Relaxed structures from a DFT study of a vacancy of C next to a vacancy of C in SiC (P63mc); 4H polytype, on the quasi-cubic site of C and the quasi-cubic site of C

They can include metastable forms, forms that only their symmetry keeps from distorting, and reference structures, such as a clean host or a free molecule. Many lattices were held, and may come from another functional. Learned potentials proposed many of the starting structures, and made any amorphous part.

A supercell with the defect (78 C and 80 Si atoms, charge -1, net moment 1 μB), relaxed in HSE06:
158
Lattice="-6.1558 10.6622 0 7.6948 -2.6655 -10.0772 -12.3116 -5.3311 0" pbc="T T T"
Si -1.542 -2.651 -10.073
Si -6.175 -0.011 -10.067
Si -3.078 0.022 -10.067
Si 0.018 0.012 -10.07
Si 1.442 2.572 -10.072
Si 4.579 2.647 -10.067
Si -7.713 2.652 -10.073
Si -4.635 2.664 -10.074
Si 3.044 5.294 -10.06
Si -1.52 2.772 -10.019
C -6.151 -5.338 -8.188
C -3.079 -5.318 -8.187
C -7.749 -2.69 -8.174
C -4.634 -2.662 -8.187
C 1.542 -2.678 -8.193
C 4.622 -2.682 -8.194
C -1.53 -2.618 -8.185
C -9.292 -0.058 -8.168
C 3.127 -0.064 -8.197
C -6.18 -0.015 -8.177
C -3.076 0.012 -8.188
C 0.084 0.085 -8.21
C -7.727 2.648 -8.184
C -10.781 2.665 -8.187
C -4.666 2.666 -8.189
C -6.173 5.334 -8.19
C -3.097 5.313 -8.212
C -0.014 5.358 -8.206
Si 0.761 2.063 -7.777
Si -1.539 4.387 -7.688
Si -4.615 -6.218 -7.559
Si -6.179 -3.562 -7.553
Si -3.075 -3.529 -7.561
Si -0.004 -3.544 -7.567
Si -4.623 -0.886 -7.553
Si 1.559 -0.885 -7.573
Si 4.634 -0.918 -7.56
Si -1.482 -0.799 -7.571
Si -9.268 1.743 -7.553
Si -6.189 1.765 -7.554
Si -7.708 4.437 -7.562
Si -4.636 4.439 -7.569
Si -3.071 7.095 -7.564
Si -0.01 7.104 -7.559
Si -7.736 -0.915 -7.545
Si 3.045 1.681 -7.49
Si -3.134 1.784 -7.544
Si 1.429 4.387 -7.466
C -7.686 -6.233 -5.658
C -6.147 -3.557 -5.656
C -3.07 -3.542 -5.667
C -4.615 -0.887 -5.66
C -1.517 -0.859 -5.679
C 1.56 -0.895 -5.671
C -12.314 1.774 -5.658
C -9.238 1.779 -5.658
C -6.163 1.777 -5.661
C -3.073 1.775 -5.664
C 0.079 1.818 -5.737
C -10.772 4.443 -5.662
C -7.699 4.445 -5.668
C -4.622 4.438 -5.678
C -1.532 4.412 -5.744
C -6.152 7.112 -5.673
C -3.073 7.096 -5.67
C -9.19 -3.575 -5.594
C -10.767 -0.854 -5.585
C -7.702 -0.894 -5.648
Si -1.526 -2.64 -5.061
Si 0.036 0.048 -5.093
Si -1.48 2.648 -5.111
Si -4.611 2.662 -5.051
Si -6.156 5.334 -5.053
Si -3.07 5.31 -5.073
Si -9.219 -5.344 -5.017
Si -6.154 -5.334 -5.035
Si -10.748 -2.658 -5.019
Si -7.679 -2.672 -5.015
Si -4.61 -2.663 -5.04
Si -9.233 0.013 -5.015
Si -6.159 0 -5.039
Si -3.066 0.003 -5.049
Si -10.772 2.667 -5.031
Si -7.704 2.671 -5.04
Si -9.233 5.338 -5.047
Si -0.007 5.328 -5.04
Si -4.61 7.994 -5.046
Si -1.538 7.989 -5.034
C -6.157 0.004 -3.15
C -3.071 0 -3.159
C 0.013 0.01 -3.176
C -7.71 2.671 -3.151
C -4.608 2.659 -3.173
C -1.523 2.663 -3.185
C -9.239 5.341 -3.159
C -6.163 5.324 -3.17
C -3.08 5.32 -3.168
C -7.689 8.011 -3.174
C -9.233 -5.347 -3.128
C -10.759 -2.661 -3.126
C -7.688 -2.663 -3.128
C -4.616 -2.664 -3.147
C -12.329 0.002 -3.145
C -9.23 0.008 -3.13
C -13.857 2.659 -3.141
C -10.771 2.675 -3.132
C -12.314 5.33 -3.142
C -4.618 7.983 -3.15
Si -6.151 3.539 -2.551
Si -10.77 -4.441 -2.517
Si -7.698 -4.445 -2.51
Si -12.31 -1.779 -2.524
Si -9.229 -1.77 -2.505
Si -6.155 -1.771 -2.515
Si -3.071 -1.775 -2.528
Si -13.865 0.881 -2.512
Si -10.778 0.892 -2.514
Si -7.695 0.898 -2.511
Si -4.611 0.887 -2.53
Si -1.526 0.892 -2.541
Si -15.398 3.54 -2.504
Si -3.066 3.544 -2.542
Si -12.319 3.552 -2.51
Si -9.232 3.582 -2.494
Si -10.772 6.221 -2.515
Si -7.696 6.233 -2.547
Si -4.632 6.2 -2.515
Si -6.15 8.895 -2.537
C -6.148 3.5 -0.693
C -7.7 6.248 -0.679
C -10.777 -4.44 -0.619
C -12.314 -1.773 -0.624
C -9.237 -1.767 -0.611
C -6.167 -1.769 -0.626
C -13.877 0.88 -0.613
C -10.781 0.904 -0.618
C -7.702 0.897 -0.623
C -4.613 0.877 -0.634
C -1.537 0.888 -0.635
C -15.412 3.533 -0.606
C -3.076 3.544 -0.637
C -12.325 3.553 -0.614
C -9.227 3.612 -0.56
C -13.866 6.216 -0.615
C -10.793 6.229 -0.612
C -4.665 6.181 -0.599
C -9.234 8.882 -0.632
C -6.154 8.892 -0.636
Si -10.777 -2.662 -0.001
Si -7.705 -2.664 0
Si -12.325 0.004 0
Si -6.162 0.005 -0.005
Si -3.076 -0.006 -0.009
Si -0.003 -0.002 -0.003
Si -4.613 2.651 -0.012
Si -1.541 2.663 -0.005
Si -10.788 8.007 -0.015
Si -7.684 8 -0.013
